Relaxed structures: Fm-3m Co2FeAl(110) on Pnma SrSnO3(001)

2 cells of Co2FeAl(110) on 1 of SrSnO3(001), with [001] along [100]; the film is strained by +1.3% and +1.2% in the plane and −1.4% along its normal. The learned potential PET-MAD placed the film on the substrate, for up to three pairs of terminations. DFT then relaxed up to 6 Å on each side of the interface, with the rest of the substrate held and the rest of the film rigid, and the same atoms of each slab alone.

The interface (12 Al, 24 Co, 12 Fe, 42 O, 14 Sn and 14 Sr atoms), relaxed in r2SCAN+rVV10:
118
Lattice="5.7189 0 0 0 8.081 0 0 0 44.8" pbc="T T F"
O 1.72 4.113 7.093
O 1.72 8.008 7.093
O 5.391 2.02 7.67
Sr 2.829 2.022 7.81
Sr 2.865 6.062 8.013
Sn 0.104 0.051 8.178
Sn 0.104 3.989 8.177
O 5.427 6.061 8.269
O 4.044 0.218 9.231
O 4.045 3.822 9.232
O 1.123 0.256 9.899
O 1.123 3.783 9.899
O 2.738 6.06 10.544
Sn 2.858 -0.001 10.939
Sn 2.857 4.04 10.939
Sr 5.521 2.021 10.992
Sr 0.133 6.061 10.99
O 2.976 2.02 11.326
O 4.475 4.323 12.197
O 4.475 7.799 12.197
O 1.615 4.323 12.572
O 1.615 7.799 12.572
O 0.071 2.02 13.434
Sn 0 0 13.814
Sr 2.712 2.02 13.843
Sn 0 4.04 13.814
Sr 3.007 6.061 13.785
O 5.648 6.061 14.195
O 4.103 0.282 15.056
O 4.103 3.758 15.056
O 1.244 0.282 15.431
O 1.244 3.758 15.431
O 2.789 6.061 16.293
Sr 5.571 2.02 16.644
Sn 2.859 0 16.673
Sn 2.859 4.04 16.673
Sr 0.148 6.061 16.702
O 2.93 2.02 17.054
O 4.475 4.323 17.915
O 4.475 7.799 17.915
O 1.615 4.323 18.29
O 1.615 7.799 18.29
O 0.071 2.02 19.152
Sn 0 0 19.532
Sn 0 4.04 19.532
Sr 3.007 6.061 19.503
Sr 2.712 2.02 19.561
O 5.648 6.061 19.913
O 4.103 0.282 20.774
O 4.103 3.758 20.774
O 1.245 0.27 21.13
O 1.24 3.773 21.136
O 2.749 6.061 22.06
Sr 5.582 2.018 22.302
Sn 2.849 0.004 22.372
Sn 2.85 4.041 22.373
Sr 0.101 6.041 22.48
O 2.938 2.02 22.649
O 4.381 7.753 23.723
O 4.367 4.334 23.754
O 1.546 4.204 23.973
O 1.545 7.917 23.966
O 5.422 1.998 24.701
Sr 2.948 6.097 25.046
Sr 2.873 2.104 25.054
Sn 0.005 0.054 25.326
Sn 0.022 3.944 25.362
O 5.696 6.03 25.622
O 3.099 0.182 26.656
O 3.097 4.216 26.68
Co 0.317 2.602 27.78
Co 0.301 6.607 27.752
Al 1.775 0.555 27.913
Al 1.786 4.582 27.937
Fe 4.623 0.544 27.997
Co 3.239 2.579 27.99
Fe 4.628 4.582 28.004
Co 3.22 6.641 27.997
Co 0.35 0.555 29.869
Co 3.219 0.563 29.899
Fe 1.773 2.573 29.891
Al 4.667 2.573 29.928
Co 0.349 4.597 29.885
Co 3.222 4.602 29.907
Fe 1.764 6.613 29.877
Al 4.671 6.614 29.915
Al 1.776 0.544 31.887
Fe 4.642 0.55 31.899
Co 0.359 2.566 31.887
Co 3.204 2.569 31.881
Al 1.778 4.588 31.891
Fe 4.642 4.592 31.903
Co 0.356 6.608 31.887
Co 3.204 6.611 31.875
Co 0.353 0.542 33.871
Co 3.212 0.542 33.871
Fe 1.783 2.562 33.871
Al 4.642 2.562 33.871
Co 0.353 4.582 33.871
Co 3.212 4.582 33.871
Fe 1.783 6.603 33.871
Al 4.642 6.603 33.871
Al 1.783 0.542 35.838
Fe 4.642 0.542 35.838
Co 0.353 2.562 35.838
Co 3.212 2.562 35.838
Al 1.783 4.582 35.838
Fe 4.642 4.582 35.838
Co 0.353 6.603 35.838
Co 3.212 6.603 35.838
Co 0.353 0.542 37.806
Co 3.212 0.542 37.806
Fe 1.783 2.562 37.806
Al 4.642 2.562 37.806
Co 0.353 4.582 37.806
Co 3.212 4.582 37.806
Fe 1.783 6.603 37.806
Al 4.642 6.603 37.806

The strained slab of Fm-3m Co2FeAl(110) alone (12 Al, 24 Co and 12 Fe atoms), relaxed in r2SCAN+rVV10:
48
Lattice="5.7189 0 0 0 8.081 0 0 0 23.04" pbc="T T F"
Al 1.949 0.518 6.522
Al 1.949 4.559 6.522
Fe 4.809 0.518 6.649
Co 0.515 2.538 6.568
Co 3.383 2.538 6.568
Fe 4.809 4.559 6.649
Co 0.515 6.579 6.568
Co 3.383 6.579 6.568
Co 0.519 0.518 8.539
Co 3.379 0.518 8.539
Fe 1.949 2.538 8.521
Co 0.519 4.559 8.539
Co 3.379 4.559 8.539
Fe 1.949 6.579 8.521
Al 4.809 2.538 8.557
Al 4.809 6.579 8.557
Al 1.949 0.518 10.529
Fe 4.809 0.518 10.528
Co 0.524 2.538 10.522
Co 3.374 2.538 10.522
Al 1.949 4.559 10.529
Fe 4.809 4.559 10.528
Co 0.524 6.579 10.522
Co 3.374 6.579 10.522
Co 0.519 0.518 12.503
Co 3.379 0.518 12.503
Fe 1.949 2.538 12.503
Al 4.809 2.538 12.503
Co 0.519 4.558 12.503
Co 3.379 4.558 12.503
Fe 1.949 6.579 12.503
Al 4.809 6.579 12.503
Al 1.949 0.518 14.47
Fe 4.809 0.518 14.47
Co 0.519 2.538 14.47
Co 3.379 2.538 14.47
Al 1.949 4.558 14.47
Fe 4.809 4.558 14.47
Co 0.519 6.579 14.47
Co 3.379 6.579 14.47
Co 0.519 0.518 16.438
Co 3.379 0.518 16.438
Fe 1.949 2.538 16.438
Al 4.809 2.538 16.438
Co 0.519 4.558 16.438
Co 3.379 4.558 16.438
Fe 1.949 6.579 16.438
Al 4.809 6.579 16.438

The interface (12 Al, 24 Co, 12 Fe, 42 O, 14 Sn and 14 Sr atoms), relaxed in r2SCAN+rVV10:
118
Lattice="5.7189 0 0 0 8.081 0 0 0 44.8" pbc="T T F"
O 3.877 4.15 7.021
O 1.741 7.946 7.122
O 0.167 2.074 7.786
Sr 2.769 2.086 7.918
Sr 2.857 6.077 8.114
Sn 5.439 4.011 8.211
Sn 0.165 0.056 8.25
O 5.6 6.061 8.457
O 4.072 0.272 9.231
O 1.373 3.887 9.521
O 4.222 3.526 9.696
O 1.148 0.187 9.993
O 2.856 6.059 10.641
Sn 2.881 0.006 11.025
Sn 2.849 4.03 11.038
Sr 5.653 2.052 11.058
Sr 0.142 6.07 11.066
O 2.812 2.007 11.45
O 4.475 4.323 12.284
O 4.475 7.799 12.284
O 1.615 4.323 12.659
O 1.615 7.799 12.659
O 0.071 2.02 13.521
Sn 0 0 13.902
Sr 2.712 2.02 13.931
Sn 0 4.04 13.902
Sr 3.007 6.061 13.872
O 5.648 6.061 14.282
O 4.103 0.282 15.144
O 4.103 3.758 15.144
O 1.244 0.282 15.518
O 1.244 3.758 15.518
O 2.789 6.061 16.38
Sr 5.571 2.02 16.731
Sn 2.859 0 16.761
Sn 2.859 4.04 16.761
Sr 0.148 6.061 16.79
O 2.93 2.02 17.141
O 4.475 4.323 18.003
O 4.475 7.799 18.003
O 1.615 4.323 18.378
O 1.615 7.799 18.378
O 0.071 2.02 19.239
Sn 0 0 19.62
Sr 2.712 2.02 19.649
Sn 0 4.04 19.62
Sr 3.007 6.061 19.59
O 5.648 6.061 20
O 4.103 0.282 20.862
O 4.103 3.758 20.862
O 1.248 0.267 21.215
O 1.242 3.773 21.222
O 2.753 6.058 22.148
Sr 5.581 2.014 22.385
Sn 2.848 0.001 22.458
Sn 2.85 4.039 22.46
Sr 0.099 6.022 22.582
O 2.922 2.015 22.726
O 4.36 4.299 23.849
O 4.386 7.745 23.802
O 1.539 4.212 24.068
O 1.543 7.896 24.055
O 5.425 1.978 24.77
Sr 2.891 2.161 25.126
Sr 2.966 6.113 25.121
Sn 0.009 0.043 25.411
Sn 0.036 3.909 25.481
O 5.622 6.001 25.726
O 3.096 0.327 26.757
O 3.096 4.303 26.774
Co 0.297 6.813 27.807
Al 1.743 0.791 27.956
Fe 4.7 0.802 27.997
Co 0.336 2.832 27.971
Al 1.797 4.799 28.009
Co 3.236 2.798 28.118
Fe 4.63 4.796 28.057
Co 3.203 6.878 28.078
Co 0.355 0.793 29.946
Fe 1.768 6.844 29.934
Co 3.218 0.79 29.962
Fe 1.782 2.799 29.976
Al 4.667 2.799 30.02
Co 0.348 4.838 29.958
Co 3.232 4.838 29.982
Al 4.673 6.857 29.963
Al 1.787 0.777 31.949
Co 3.211 6.846 31.942
Fe 4.643 0.78 31.955
Co 0.364 2.801 31.969
Co 3.211 2.808 31.967
Al 1.783 4.825 31.955
Fe 4.65 4.828 31.964
Co 0.355 6.846 31.952
Co 0.358 0.773 33.937
Co 3.217 0.773 33.937
Fe 1.787 2.794 33.937
Al 4.647 2.794 33.937
Co 0.358 4.814 33.937
Co 3.217 4.814 33.937
Fe 1.787 6.834 33.937
Al 4.647 6.834 33.937
Al 1.787 0.773 35.904
Fe 4.647 0.773 35.904
Co 0.358 2.794 35.904
Co 3.217 2.794 35.904
Al 1.787 4.814 35.904
Fe 4.647 4.814 35.904
Co 0.358 6.834 35.904
Co 3.217 6.834 35.904
Co 0.358 0.773 37.871
Co 3.217 0.773 37.871
Fe 1.787 2.794 37.871
Al 4.647 2.794 37.871
Co 0.358 4.814 37.871
Co 3.217 4.814 37.871
Fe 1.787 6.834 37.871
Al 4.647 6.834 37.871
